Relaxed structures from a DFT study of an adlayer of atomic H on Cu(111)

They can include metastable forms and reference structures, such as a clean host or a free molecule. Learned potentials proposed many of the starting structures, and made any amorphous part.

A slab (Cu64H8), relaxed in rev-vdW-DF2 with the first 32 atoms held:
72
Lattice="10.2041 0 0 -5.102 8.837 0 0 0 20" pbc="T T F"
Cu 1.276 0.736 6
Cu 3.826 0.736 6
Cu 6.378 0.736 6
Cu 8.929 0.736 6
Cu 0 2.946 6
Cu 2.551 2.946 6
Cu 5.102 2.946 6
Cu 7.653 2.946 6
Cu -1.276 5.155 6
Cu 1.275 5.155 6
Cu 3.826 5.155 6
Cu 6.378 5.155 6
Cu -2.551 7.364 6
Cu 0 7.364 6
Cu 2.551 7.364 6
Cu 5.102 7.364 6
Cu 0 0 8.083
Cu 2.551 0 8.083
Cu 5.102 0 8.083
Cu 7.653 0 8.083
Cu -1.276 2.209 8.083
Cu 1.275 2.209 8.083
Cu 3.826 2.209 8.083
Cu 6.378 2.209 8.083
Cu -2.551 4.418 8.083
Cu 0 4.418 8.083
Cu 2.551 4.418 8.083
Cu 5.102 4.418 8.083
Cu -3.827 6.628 8.083
Cu -1.276 6.628 8.083
Cu 1.276 6.628 8.083
Cu 3.826 6.628 8.083
Cu -0.03 1.492 10.128
Cu 1.262 3.698 10.137
Cu 6.336 3.696 10.14
Cu -2.582 5.91 10.128
Cu -1.289 8.116 10.137
Cu 3.785 8.114 10.14
Cu 2.506 1.488 10.162
Cu 5.081 1.49 10.152
Cu 7.635 1.496 10.179
Cu -1.309 3.703 10.199
Cu 3.801 3.697 10.171
Cu -0.045 5.907 10.162
Cu 2.53 5.909 10.152
Cu 5.084 5.914 10.179
Cu -3.86 8.121 10.199
Cu 1.25 8.116 10.171
Cu 3.768 0.744 12.158
Cu 8.909 0.771 12.202
Cu -0.019 2.984 12.219
Cu 1.217 5.162 12.158
Cu 6.358 5.19 12.202
Cu -2.57 7.402 12.219
Cu 6.346 0.744 12.293
Cu 1.24 0.767 12.336
Cu 5.046 2.944 12.282
Cu 2.522 2.967 12.303
Cu 7.612 2.96 12.324
Cu -1.311 5.186 12.336
Cu 3.795 5.162 12.293
Cu -0.029 7.385 12.303
Cu 2.495 7.362 12.282
Cu 5.062 7.378 12.324
H 10.143 0.029 13.177
H 6.325 2.178 13.201
H 1.251 2.281 13.198
H 3.79 3.703 13.217
H 7.592 4.448 13.177
H 3.774 6.596 13.201
H -1.3 6.7 13.198
H 1.239 8.121 13.217

A slab (Cu64H10), relaxed in rev-vdW-DF2 with the first 32 atoms held:
74
Lattice="10.2041 0 0 -5.102 8.837 0 0 0 20" pbc="T T F"
Cu 1.276 0.736 6
Cu 3.826 0.736 6
Cu 6.378 0.736 6
Cu 8.929 0.736 6
Cu 0 2.946 6
Cu 2.551 2.946 6
Cu 5.102 2.946 6
Cu 7.653 2.946 6
Cu -1.276 5.155 6
Cu 1.275 5.155 6
Cu 3.826 5.155 6
Cu 6.378 5.155 6
Cu -2.551 7.364 6
Cu 0 7.364 6
Cu 2.551 7.364 6
Cu 5.102 7.364 6
Cu 0 0 8.083
Cu 2.551 0 8.083
Cu 5.102 0 8.083
Cu 7.653 0 8.083
Cu -1.276 2.209 8.083
Cu 1.275 2.209 8.083
Cu 3.826 2.209 8.083
Cu 6.378 2.209 8.083
Cu -2.551 4.418 8.083
Cu 0 4.418 8.083
Cu 2.551 4.418 8.083
Cu 5.102 4.418 8.083
Cu -3.827 6.628 8.083
Cu -1.276 6.628 8.083
Cu 1.276 6.628 8.083
Cu 3.826 6.628 8.083
Cu 1.249 3.69 10.148
Cu -2.566 5.917 10.149
Cu -0.027 5.908 10.144
Cu 2.531 5.912 10.148
Cu -1.304 8.101 10.15
Cu -0.009 1.484 10.156
Cu 2.512 1.489 10.15
Cu 5.065 1.48 10.16
Cu 7.641 1.48 10.153
Cu -1.303 3.693 10.166
Cu 3.802 3.697 10.166
Cu 6.353 3.712 10.16
Cu 5.069 5.918 10.15
Cu -3.849 8.114 10.221
Cu 1.253 8.12 10.166
Cu 3.813 8.104 10.156
Cu 3.77 0.744 12.178
Cu 8.901 0.754 12.181
Cu 1.231 5.182 12.157
Cu 6.343 5.203 12.178
Cu 6.335 0.765 12.275
Cu -0.044 2.994 12.282
Cu 2.514 2.993 12.287
Cu 5.059 2.972 12.26
Cu 7.609 2.971 12.275
Cu -1.299 5.165 12.281
Cu 3.769 5.166 12.287
Cu -0.019 7.383 12.281
Cu 2.489 7.381 12.282
Cu 1.236 0.792 12.435
Cu -2.569 7.377 12.434
Cu 5.036 7.374 12.435
H 2.615 0.085 13.216
H 10.062 0.084 13.211
H 6.333 2.237 13.182
H 1.234 2.35 13.224
H -1.336 3.704 13.202
H 3.791 3.704 13.206
H 6.338 6.533 13.216
H -1.206 6.59 13.215
H 3.685 6.596 13.224
H 1.227 8.145 13.202

A slab (Cu64H10), relaxed in rev-vdW-DF2 with the first 32 atoms held:
74
Lattice="10.2041 0 0 -5.102 8.837 0 0 0 20" pbc="T T F"
Cu 1.276 0.736 6
Cu 3.826 0.736 6
Cu 6.378 0.736 6
Cu 8.929 0.736 6
Cu 0 2.946 6
Cu 2.551 2.946 6
Cu 5.102 2.946 6
Cu 7.653 2.946 6
Cu -1.276 5.155 6
Cu 1.275 5.155 6
Cu 3.826 5.155 6
Cu 6.378 5.155 6
Cu -2.551 7.364 6
Cu 0 7.364 6
Cu 2.551 7.364 6
Cu 5.102 7.364 6
Cu 0 0 8.083
Cu 2.551 0 8.083
Cu 5.102 0 8.083
Cu 7.653 0 8.083
Cu -1.276 2.209 8.083
Cu 1.275 2.209 8.083
Cu 3.826 2.209 8.083
Cu 6.378 2.209 8.083
Cu -2.551 4.418 8.083
Cu 0 4.418 8.083
Cu 2.551 4.418 8.083
Cu 5.102 4.418 8.083
Cu -3.827 6.628 8.083
Cu -1.276 6.628 8.083
Cu 1.276 6.628 8.083
Cu 3.826 6.628 8.083
Cu -1.291 3.682 10.147
Cu 1.273 3.711 10.146
Cu 6.333 3.693 10.147
Cu -2.578 5.921 10.145
Cu -0.026 5.903 10.121
Cu -0.021 1.457 10.162
Cu 2.523 1.483 10.161
Cu 5.081 1.489 10.164
Cu 7.643 1.483 10.158
Cu 3.815 3.69 10.18
Cu 2.538 5.912 10.157
Cu 5.091 5.904 10.166
Cu -3.864 8.122 10.165
Cu -1.297 8.111 10.162
Cu 1.27 8.116 10.155
Cu 3.806 8.081 10.165
Cu -0.036 2.986 12.201
Cu 7.651 2.993 12.204
Cu -1.289 5.17 12.17
Cu 1.205 5.192 12.215
Cu -0.045 7.349 12.208
Cu 3.824 0.738 12.254
Cu 6.342 0.763 12.267
Cu 8.879 0.757 12.265
Cu 2.506 3.007 12.262
Cu 3.779 5.168 12.259
Cu 6.39 5.158 12.264
Cu -2.562 7.38 12.283
Cu 1.261 0.8 12.383
Cu 5.075 2.968 12.399
Cu 2.481 7.377 12.435
Cu 5.082 7.353 12.365
H 2.627 0.017 13.179
H 7.582 0.129 13.208
H 10.159 0.056 13.157
H 5.07 1.415 13.203
H 1.224 2.372 13.186
H 3.732 3.747 13.206
H 6.459 3.716 13.185
H -3.765 6.563 13.186
H 1.11 6.584 13.21
H 3.791 6.57 13.21

A slab (Cu64H10), relaxed in rev-vdW-DF2 with the first 32 atoms held:
74
Lattice="10.2041 0 0 -5.102 8.837 0 0 0 20" pbc="T T F"
Cu 1.276 0.736 6
Cu 3.826 0.736 6
Cu 6.378 0.736 6
Cu 8.929 0.736 6
Cu 0 2.946 6
Cu 2.551 2.946 6
Cu 5.102 2.946 6
Cu 7.653 2.946 6
Cu -1.276 5.155 6
Cu 1.275 5.155 6
Cu 3.826 5.155 6
Cu 6.378 5.155 6
Cu -2.551 7.364 6
Cu 0 7.364 6
Cu 2.551 7.364 6
Cu 5.102 7.364 6
Cu 0 0 8.083
Cu 2.551 0 8.083
Cu 5.102 0 8.083
Cu 7.653 0 8.083
Cu -1.276 2.209 8.083
Cu 1.275 2.209 8.083
Cu 3.826 2.209 8.083
Cu 6.378 2.209 8.083
Cu -2.551 4.418 8.083
Cu 0 4.418 8.083
Cu 2.551 4.418 8.083
Cu 5.102 4.418 8.083
Cu -3.827 6.628 8.083
Cu -1.276 6.628 8.083
Cu 1.276 6.628 8.083
Cu 3.826 6.628 8.083
Cu -1.289 3.701 10.142
Cu 3.801 3.7 10.144
Cu -3.839 8.112 10.119
Cu -0.038 1.487 10.152
Cu 2.531 1.48 10.175
Cu 5.098 1.49 10.153
Cu 7.638 1.468 10.153
Cu 1.237 3.711 10.157
Cu 6.363 3.698 10.163
Cu -2.577 5.901 10.166
Cu -0.002 5.905 10.163
Cu 2.523 5.903 10.183
Cu 5.066 5.929 10.152
Cu -1.296 8.11 10.156
Cu 1.238 8.109 10.175
Cu 3.808 8.118 10.18
Cu 1.235 0.764 12.208
Cu 2.48 2.948 12.193
Cu 7.639 2.987 12.187
Cu -1.314 5.165 12.214
Cu 3.799 0.763 12.301
Cu 6.337 0.761 12.265
Cu -0.035 2.965 12.282
Cu 5.059 2.958 12.264
Cu 3.784 5.174 12.262
Cu 6.329 5.16 12.297
Cu -0.087 7.348 12.284
Cu -2.591 7.387 12.267
Cu 2.512 7.379 12.282
Cu 5.1 7.413 12.278
Cu 8.877 0.761 12.441
Cu 1.244 5.171 12.443
H 0.037 0.039 13.197
H 5.089 1.538 13.191
H -1.35 2.339 13.199
H 1.268 3.596 13.21
H 5.028 4.383 13.176
H -0.118 5.889 13.216
H 2.606 5.957 13.229
H -3.815 6.618 13.172
H -1.373 8.148 13.188
H 2.413 8.805 13.22

A slab (Cu64H10), relaxed in rev-vdW-DF2 with the first 32 atoms held:
74
Lattice="10.2041 0 0 -5.102 8.837 0 0 0 20" pbc="T T F"
Cu 1.276 0.736 6
Cu 3.826 0.736 6
Cu 6.378 0.736 6
Cu 8.929 0.736 6
Cu 0 2.946 6
Cu 2.551 2.946 6
Cu 5.102 2.946 6
Cu 7.653 2.946 6
Cu -1.276 5.155 6
Cu 1.275 5.155 6
Cu 3.826 5.155 6
Cu 6.378 5.155 6
Cu -2.551 7.364 6
Cu 0 7.364 6
Cu 2.551 7.364 6
Cu 5.102 7.364 6
Cu 0 0 8.083
Cu 2.551 0 8.083
Cu 5.102 0 8.083
Cu 7.653 0 8.083
Cu -1.276 2.209 8.083
Cu 1.275 2.209 8.083
Cu 3.826 2.209 8.083
Cu 6.378 2.209 8.083
Cu -2.551 4.418 8.083
Cu 0 4.418 8.083
Cu 2.551 4.418 8.083
Cu 5.102 4.418 8.083
Cu -3.827 6.628 8.083
Cu -1.276 6.628 8.083
Cu 1.276 6.628 8.083
Cu 3.826 6.628 8.083
Cu -0.005 1.469 10.138
Cu 1.266 3.691 10.134
Cu -2.569 5.929 10.139
Cu -0.03 5.899 10.147
Cu 2.54 5.906 10.145
Cu -1.299 8.102 10.149
Cu 2.513 1.487 10.158
Cu 5.072 1.482 10.155
Cu 7.644 1.486 10.157
Cu -1.302 3.692 10.178
Cu 3.807 3.692 10.171
Cu 6.346 3.717 10.15
Cu 5.091 5.906 10.181
Cu -3.847 8.116 10.218
Cu 1.258 8.112 10.156
Cu 3.814 8.097 10.152
Cu 3.781 0.742 12.178
Cu 8.911 0.764 12.181
Cu -0.02 2.974 12.201
Cu 1.227 5.158 12.156
Cu 6.38 5.184 12.247
Cu 6.349 0.736 12.26
Cu 5.052 2.949 12.256
Cu 7.612 2.936 12.287
Cu 2.523 2.985 12.3
Cu -1.277 5.152 12.293
Cu 3.784 5.154 12.287
Cu -0.006 7.368 12.273
Cu 2.501 7.364 12.268
Cu 1.242 0.791 12.435
Cu -2.559 7.4 12.405
Cu 5.042 7.366 12.421
H 7.651 4.372 13.147
H 2.628 0.095 13.216
H 10.065 0.071 13.201
H 6.314 2.16 13.17
H 1.212 2.361 13.217
H 3.801 3.703 13.213
H -1.189 6.604 13.197
H 3.685 6.587 13.219
H 6.34 6.584 13.207
H 1.248 8.116 13.193

A slab (Cu64H12), relaxed in rev-vdW-DF2 with the first 32 atoms held:
76
Lattice="10.2041 0 0 -5.102 8.837 0 0 0 20" pbc="T T F"
Cu 1.276 0.736 6
Cu 3.826 0.736 6
Cu 6.378 0.736 6
Cu 8.929 0.736 6
Cu 0 2.946 6
Cu 2.551 2.946 6
Cu 5.102 2.946 6
Cu 7.653 2.946 6
Cu -1.276 5.155 6
Cu 1.275 5.155 6
Cu 3.826 5.155 6
Cu 6.378 5.155 6
Cu -2.551 7.364 6
Cu 0 7.364 6
Cu 2.551 7.364 6
Cu 5.102 7.364 6
Cu 0 0 8.083
Cu 2.551 0 8.083
Cu 5.102 0 8.083
Cu 7.653 0 8.083
Cu -1.276 2.209 8.083
Cu 1.275 2.209 8.083
Cu 3.826 2.209 8.083
Cu 6.378 2.209 8.083
Cu -2.551 4.418 8.083
Cu 0 4.418 8.083
Cu 2.551 4.418 8.083
Cu 5.102 4.418 8.083
Cu -3.827 6.628 8.083
Cu -1.276 6.628 8.083
Cu 1.276 6.628 8.083
Cu 3.826 6.628 8.083
Cu -1.284 3.698 10.127
Cu -3.836 8.116 10.126
Cu -0.021 1.48 10.153
Cu 2.535 1.476 10.169
Cu 5.084 1.486 10.161
Cu 7.642 1.492 10.169
Cu 1.254 3.7 10.168
Cu 3.796 3.69 10.152
Cu 6.363 3.694 10.159
Cu -2.571 5.898 10.153
Cu -0.016 5.894 10.168
Cu 2.534 5.905 10.161
Cu 5.091 5.91 10.17
Cu -1.297 8.119 10.168
Cu 1.245 8.108 10.152
Cu 3.811 8.113 10.16
Cu 6.319 0.751 12.241
Cu 5.048 2.953 12.247
Cu 3.768 5.168 12.242
Cu 2.496 7.371 12.246
Cu 1.222 0.75 12.263
Cu 2.459 2.931 12.264
Cu -0.053 2.96 12.25
Cu 7.629 2.982 12.257
Cu -1.328 5.17 12.264
Cu -2.605 7.378 12.25
Cu -0.093 7.352 12.264
Cu 5.077 7.4 12.257
Cu 8.856 0.74 12.406
Cu 3.784 0.756 12.411
Cu 1.234 5.175 12.409
Cu 6.306 5.159 12.407
H 10.181 0.009 13.192
H 2.46 1.486 13.209
H 5.156 1.549 13.199
H 8.886 2.26 13.181
H 1.202 3.656 13.194
H 4.929 4.36 13.188
H 7.631 4.428 13.192
H -0.091 5.906 13.208
H 2.606 5.968 13.199
H 6.335 6.679 13.182
H -1.348 8.073 13.195
H 2.377 8.778 13.187

A slab (Cu64H12), relaxed in rev-vdW-DF2 with the first 32 atoms held:
76
Lattice="10.2041 0 0 -5.102 8.837 0 0 0 20" pbc="T T F"
Cu 1.276 0.736 6
Cu 3.826 0.736 6
Cu 6.378 0.736 6
Cu 8.929 0.736 6
Cu 0 2.946 6
Cu 2.551 2.946 6
Cu 5.102 2.946 6
Cu 7.653 2.946 6
Cu -1.276 5.155 6
Cu 1.275 5.155 6
Cu 3.826 5.155 6
Cu 6.378 5.155 6
Cu -2.551 7.364 6
Cu 0 7.364 6
Cu 2.551 7.364 6
Cu 5.102 7.364 6
Cu 0 0 8.083
Cu 2.551 0 8.083
Cu 5.102 0 8.083
Cu 7.653 0 8.083
Cu -1.276 2.209 8.083
Cu 1.275 2.209 8.083
Cu 3.826 2.209 8.083
Cu 6.378 2.209 8.083
Cu -2.551 4.418 8.083
Cu 0 4.418 8.083
Cu 2.551 4.418 8.083
Cu 5.102 4.418 8.083
Cu -3.827 6.628 8.083
Cu -1.276 6.628 8.083
Cu 1.276 6.628 8.083
Cu 3.826 6.628 8.083
Cu -0.023 1.478 10.147
Cu -1.294 3.685 10.128
Cu -2.578 5.907 10.13
Cu -0.012 5.907 10.128
Cu 2.535 5.909 10.147
Cu 2.537 1.486 10.176
Cu 5.08 1.486 10.171
Cu 7.64 1.48 10.152
Cu 1.266 3.688 10.168
Cu 3.809 3.688 10.176
Cu 6.349 3.689 10.165
Cu 5.084 5.908 10.15
Cu -3.85 8.108 10.15
Cu -1.296 8.122 10.165
Cu 1.263 8.109 10.152
Cu 3.811 8.109 10.188
Cu -1.311 5.175 12.138
Cu 1.244 0.758 12.229
Cu 6.34 0.758 12.23
Cu 3.792 5.171 12.229
Cu -0.053 2.998 12.263
Cu 7.636 3.004 12.264
Cu 1.203 5.175 12.263
Cu 6.381 5.17 12.261
Cu -2.562 7.354 12.261
Cu -0.058 7.35 12.264
Cu 3.791 0.73 12.38
Cu 8.895 0.784 12.377
Cu 2.494 2.979 12.37
Cu 5.09 2.979 12.38
Cu 2.494 7.37 12.377
Cu 5.093 7.37 12.37
H 0.037 0.064 13.179
H 7.549 0.061 13.183
H 2.447 1.45 13.19
H 5.135 1.454 13.189
H -1.31 2.33 13.203
H 1.15 3.755 13.207
H 3.795 3.784 13.19
H 6.425 3.752 13.212
H -3.768 6.594 13.196
H 1.154 6.597 13.203
H 3.79 6.564 13.178
H -1.312 8.024 13.212

A slab (Cu64H12), relaxed in rev-vdW-DF2 with the first 32 atoms held:
76
Lattice="10.2041 0 0 -5.102 8.837 0 0 0 20" pbc="T T F"
Cu 1.276 0.736 6
Cu 3.826 0.736 6
Cu 6.378 0.736 6
Cu 8.929 0.736 6
Cu 0 2.946 6
Cu 2.551 2.946 6
Cu 5.102 2.946 6
Cu 7.653 2.946 6
Cu -1.276 5.155 6
Cu 1.275 5.155 6
Cu 3.826 5.155 6
Cu 6.378 5.155 6
Cu -2.551 7.364 6
Cu 0 7.364 6
Cu 2.551 7.364 6
Cu 5.102 7.364 6
Cu 0 0 8.083
Cu 2.551 0 8.083
Cu 5.102 0 8.083
Cu 7.653 0 8.083
Cu -1.276 2.209 8.083
Cu 1.275 2.209 8.083
Cu 3.826 2.209 8.083
Cu 6.378 2.209 8.083
Cu -2.551 4.418 8.083
Cu 0 4.418 8.083
Cu 2.551 4.418 8.083
Cu 5.102 4.418 8.083
Cu -3.827 6.628 8.083
Cu -1.276 6.628 8.083
Cu 1.276 6.628 8.083
Cu 3.826 6.628 8.083
Cu -1.279 3.687 10.121
Cu -2.584 5.904 10.136
Cu -0.03 5.901 10.146
Cu -3.855 8.109 10.145
Cu 1.266 8.109 10.149
Cu -0.019 1.479 10.155
Cu 2.54 1.476 10.168
Cu 5.083 1.476 10.156
Cu 7.643 1.493 10.166
Cu 1.255 3.693 10.157
Cu 3.797 3.697 10.164
Cu 6.365 3.693 10.17
Cu 2.545 5.906 10.158
Cu 5.102 5.91 10.157
Cu -1.297 8.116 10.166
Cu 3.806 8.111 10.183
Cu 1.239 0.746 12.246
Cu 6.336 0.776 12.232
Cu -1.339 5.166 12.177
Cu 3.799 5.152 12.247
Cu -0.066 7.349 12.248
Cu 5.056 2.942 12.25
Cu -0.041 2.983 12.267
Cu 2.47 2.956 12.275
Cu 7.645 2.985 12.277
Cu 1.216 5.157 12.258
Cu -2.576 7.368 12.251
Cu 3.789 0.746 12.392
Cu 8.882 0.768 12.397
Cu 6.339 5.147 12.404
Cu 2.469 7.36 12.367
Cu 5.068 7.391 12.36
H 7.518 0.036 13.181
H 0.025 0.065 13.204
H 2.463 1.487 13.186
H 5.145 1.523 13.196
H -1.296 2.273 13.204
H 1.212 3.748 13.199
H 4.963 4.321 13.19
H -2.518 4.448 13.192
H 1.124 6.582 13.195
H 3.751 6.584 13.152
H -3.81 6.681 13.191
H -1.316 8.024 13.198

A slab (Cu64H12), relaxed in rev-vdW-DF2 with the first 32 atoms held:
76
Lattice="10.2041 0 0 -5.102 8.837 0 0 0 20" pbc="T T F"
Cu 1.276 0.736 6
Cu 3.826 0.736 6
Cu 6.378 0.736 6
Cu 8.929 0.736 6
Cu 0 2.946 6
Cu 2.551 2.946 6
Cu 5.102 2.946 6
Cu 7.653 2.946 6
Cu -1.276 5.155 6
Cu 1.275 5.155 6
Cu 3.826 5.155 6
Cu 6.378 5.155 6
Cu -2.551 7.364 6
Cu 0 7.364 6
Cu 2.551 7.364 6
Cu 5.102 7.364 6
Cu 0 0 8.083
Cu 2.551 0 8.083
Cu 5.102 0 8.083
Cu 7.653 0 8.083
Cu -1.276 2.209 8.083
Cu 1.275 2.209 8.083
Cu 3.826 2.209 8.083
Cu 6.378 2.209 8.083
Cu -2.551 4.418 8.083
Cu 0 4.418 8.083
Cu 2.551 4.418 8.083
Cu 5.102 4.418 8.083
Cu -3.827 6.628 8.083
Cu -1.276 6.628 8.083
Cu 1.276 6.628 8.083
Cu 3.826 6.628 8.083
Cu -0.016 1.465 10.148
Cu -1.275 3.678 10.116
Cu -2.563 5.906 10.12
Cu 2.536 5.898 10.149
Cu -3.848 8.099 10.147
Cu 2.546 1.478 10.186
Cu 5.085 1.464 10.158
Cu 7.649 1.482 10.155
Cu 1.272 3.675 10.172
Cu 3.804 3.685 10.158
Cu 6.357 3.682 10.178
Cu -0.026 5.885 10.151
Cu 5.098 5.897 10.157
Cu -1.289 8.113 10.168
Cu 1.269 8.096 10.151
Cu 3.811 8.099 10.182
Cu 1.251 0.736 12.238
Cu 6.348 0.75 12.226
Cu -1.333 5.137 12.19
Cu 3.813 5.14 12.23
Cu 5.066 2.936 12.271
Cu -0.031 2.958 12.251
Cu 7.631 2.966 12.28
Cu 1.204 5.146 12.258
Cu 6.369 5.153 12.28
Cu -0.059 7.326 12.259
Cu -2.564 7.356 12.253
Cu 3.803 0.706 12.39
Cu 8.891 0.746 12.369
Cu 2.502 2.961 12.388
Cu 2.49 7.34 12.373
Cu 5.08 7.35 12.367
H 0.031 0.035 13.177
H 7.54 0.022 13.177
H 2.461 1.432 13.2
H 5.174 1.486 13.18
H -1.288 2.253 13.177
H 1.156 3.73 13.213
H 3.869 3.756 13.183
H 7.607 4.41 13.18
H 3.78 6.535 13.178
H -3.802 6.624 13.175
H 1.145 6.566 13.196
H -1.307 7.996 13.217

A slab (Cu64H14), relaxed in rev-vdW-DF2 with the first 32 atoms held:
78
Lattice="10.2041 0 0 -5.102 8.837 0 0 0 20" pbc="T T F"
Cu 1.276 0.736 6
Cu 3.826 0.736 6
Cu 6.378 0.736 6
Cu 8.929 0.736 6
Cu 0 2.946 6
Cu 2.551 2.946 6
Cu 5.102 2.946 6
Cu 7.653 2.946 6
Cu -1.276 5.155 6
Cu 1.275 5.155 6
Cu 3.826 5.155 6
Cu 6.378 5.155 6
Cu -2.551 7.364 6
Cu 0 7.364 6
Cu 2.551 7.364 6
Cu 5.102 7.364 6
Cu 0 0 8.083
Cu 2.551 0 8.083
Cu 5.102 0 8.083
Cu 7.653 0 8.083
Cu -1.276 2.209 8.083
Cu 1.275 2.209 8.083
Cu 3.826 2.209 8.083
Cu 6.378 2.209 8.083
Cu -2.551 4.418 8.083
Cu 0 4.418 8.083
Cu 2.551 4.418 8.083
Cu 5.102 4.418 8.083
Cu -3.827 6.628 8.083
Cu -1.276 6.628 8.083
Cu 1.276 6.628 8.083
Cu 3.826 6.628 8.083
Cu -0.017 1.484 10.147
Cu 2.541 1.479 10.142
Cu -1.301 3.698 10.138
Cu 1.258 3.692 10.147
Cu 3.818 3.692 10.149
Cu 6.377 3.7 10.141
Cu -2.566 5.884 10.141
Cu -3.839 8.104 10.149
Cu 5.096 1.485 10.152
Cu 7.642 1.481 10.172
Cu -0.012 5.899 10.172
Cu 2.538 5.901 10.155
Cu 5.087 5.901 10.169
Cu -1.288 8.101 10.152
Cu 1.26 8.11 10.154
Cu 3.812 8.108 10.155
Cu 1.282 0.77 12.245
Cu 3.778 0.767 12.248
Cu 2.526 2.927 12.245
Cu -0.049 2.976 12.219
Cu 5.097 2.975 12.228
Cu -2.577 7.357 12.227
Cu 6.322 0.76 12.333
Cu 8.938 0.761 12.328
Cu 7.624 2.95 12.336
Cu 1.261 5.138 12.328
Cu 3.788 5.138 12.332
Cu -1.292 5.181 12.336
Cu 6.337 5.181 12.335
Cu -0.047 7.404 12.333
Cu 2.527 7.38 12.287
Cu 5.099 7.409 12.332
H 7.634 0.019 13.132
H 1.251 6.639 13.132
H 3.808 6.641 13.13
H 0.074 0.073 13.185
H 4.993 0.065 13.183
H 2.525 1.49 13.2
H -1.238 2.227 13.165
H 6.272 2.222 13.178
H 2.527 4.321 13.185
H 0.006 4.38 13.165
H 5.035 4.383 13.169
H 7.617 4.442 13.17
H -3.827 6.706 13.169
H -1.338 6.717 13.177

A slab (Cu64H14), relaxed in rev-vdW-DF2 with the first 32 atoms held:
78
Lattice="10.2041 0 0 -5.102 8.837 0 0 0 20" pbc="T T F"
Cu 1.276 0.736 6
Cu 3.826 0.736 6
Cu 6.378 0.736 6
Cu 8.929 0.736 6
Cu 0 2.946 6
Cu 2.551 2.946 6
Cu 5.102 2.946 6
Cu 7.653 2.946 6
Cu -1.276 5.155 6
Cu 1.275 5.155 6
Cu 3.826 5.155 6
Cu 6.378 5.155 6
Cu -2.551 7.364 6
Cu 0 7.364 6
Cu 2.551 7.364 6
Cu 5.102 7.364 6
Cu 0 0 8.083
Cu 2.551 0 8.083
Cu 5.102 0 8.083
Cu 7.653 0 8.083
Cu -1.276 2.209 8.083
Cu 1.275 2.209 8.083
Cu 3.826 2.209 8.083
Cu 6.378 2.209 8.083
Cu -2.551 4.418 8.083
Cu 0 4.418 8.083
Cu 2.551 4.418 8.083
Cu 5.102 4.418 8.083
Cu -3.827 6.628 8.083
Cu -1.276 6.628 8.083
Cu 1.276 6.628 8.083
Cu 3.826 6.628 8.083
Cu -1.31 3.703 10.13
Cu 3.83 3.681 10.121
Cu -3.823 8.1 10.121
Cu 1.241 8.121 10.13
Cu -0.015 1.484 10.156
Cu 2.532 1.485 10.159
Cu 5.085 1.484 10.17
Cu 7.637 1.483 10.163
Cu 1.259 3.691 10.156
Cu 6.36 3.693 10.17
Cu -2.568 5.903 10.17
Cu -0.016 5.901 10.163
Cu 2.536 5.902 10.156
Cu 5.083 5.904 10.159
Cu -1.293 8.111 10.17
Cu 3.81 8.11 10.156
Cu 1.237 0.759 12.231
Cu -0.025 2.962 12.224
Cu 2.514 2.971 12.231
Cu 3.788 5.177 12.231
Cu 2.526 7.381 12.224
Cu 5.065 7.389 12.231
Cu 8.921 0.743 12.337
Cu 3.767 0.773 12.341
Cu 6.355 0.759 12.308
Cu 5.072 2.965 12.336
Cu 7.624 2.957 12.308
Cu -1.298 5.178 12.308
Cu 1.268 5.161 12.337
Cu 6.318 5.192 12.341
Cu -2.581 7.384 12.336
Cu -0.029 7.376 12.308
H 5.074 0.018 13.138
H -1.239 2.226 13.146
H 0.006 4.382 13.146
H 7.625 4.437 13.138
H 1.312 6.644 13.146
H 2.557 8.801 13.146
H 10.186 0.013 13.152
H 2.455 0.069 13.17
H 6.354 2.225 13.178
H 3.721 2.261 13.17
H 2.533 4.431 13.152
H 5.006 4.488 13.17
H -1.3 6.644 13.178
H 6.272 6.68 13.17

A slab (Cu64H14), relaxed in rev-vdW-DF2 with the first 32 atoms held:
78
Lattice="10.2041 0 0 -5.102 8.837 0 0 0 20" pbc="T T F"
Cu 1.276 0.736 6
Cu 3.826 0.736 6
Cu 6.378 0.736 6
Cu 8.929 0.736 6
Cu 0 2.946 6
Cu 2.551 2.946 6
Cu 5.102 2.946 6
Cu 7.653 2.946 6
Cu -1.276 5.155 6
Cu 1.275 5.155 6
Cu 3.826 5.155 6
Cu 6.378 5.155 6
Cu -2.551 7.364 6
Cu 0 7.364 6
Cu 2.551 7.364 6
Cu 5.102 7.364 6
Cu 0 0 8.083
Cu 2.551 0 8.083
Cu 5.102 0 8.083
Cu 7.653 0 8.083
Cu -1.276 2.209 8.083
Cu 1.275 2.209 8.083
Cu 3.826 2.209 8.083
Cu 6.378 2.209 8.083
Cu -2.551 4.418 8.083
Cu 0 4.418 8.083
Cu 2.551 4.418 8.083
Cu 5.102 4.418 8.083
Cu -3.827 6.628 8.083
Cu -1.276 6.628 8.083
Cu 1.276 6.628 8.083
Cu 3.826 6.628 8.083
Cu -1.326 3.667 10.135
Cu 3.823 3.682 10.149
Cu -3.837 8.106 10.105
Cu 1.265 8.12 10.144
Cu -0.01 1.46 10.158
Cu 2.539 1.473 10.166
Cu 5.088 1.48 10.183
Cu 7.634 1.476 10.175
Cu 1.296 3.68 10.161
Cu 6.358 3.684 10.173
Cu -2.578 5.91 10.159
Cu -0.004 5.929 10.156
Cu 2.543 5.901 10.163
Cu 5.091 5.903 10.158
Cu -1.292 8.111 10.165
Cu 3.819 8.11 10.157
H -0.059 4.406 11.099
Cu 3.804 5.193 12.238
Cu -2.587 7.392 12.25
Cu 2.547 7.362 12.236
Cu 1.258 0.738 12.252
Cu 0.017 2.932 12.287
Cu 2.529 2.945 12.264
Cu -1.3 5.219 12.289
Cu -0.037 7.378 12.26
Cu 5.095 7.391 12.252
Cu 3.802 0.75 12.402
Cu 6.361 0.724 12.351
Cu 8.918 0.746 12.37
Cu 5.066 2.974 12.359
Cu 7.648 2.968 12.357
Cu 6.357 5.186 12.369
Cu 1.285 5.185 12.512
H 2.509 0.012 13.186
H 10.196 0.006 13.175
H 6.361 2.216 13.171
H -1.224 2.27 13.199
H 3.747 2.275 13.217
H 1.271 3.589 13.236
H -2.499 4.478 13.189
H 5.005 4.48 13.181
H -0.092 5.971 13.245
H 2.649 5.979 13.23
H 6.343 6.669 13.182
H -0.005 8.77 13.207
H 2.534 8.757 13.181
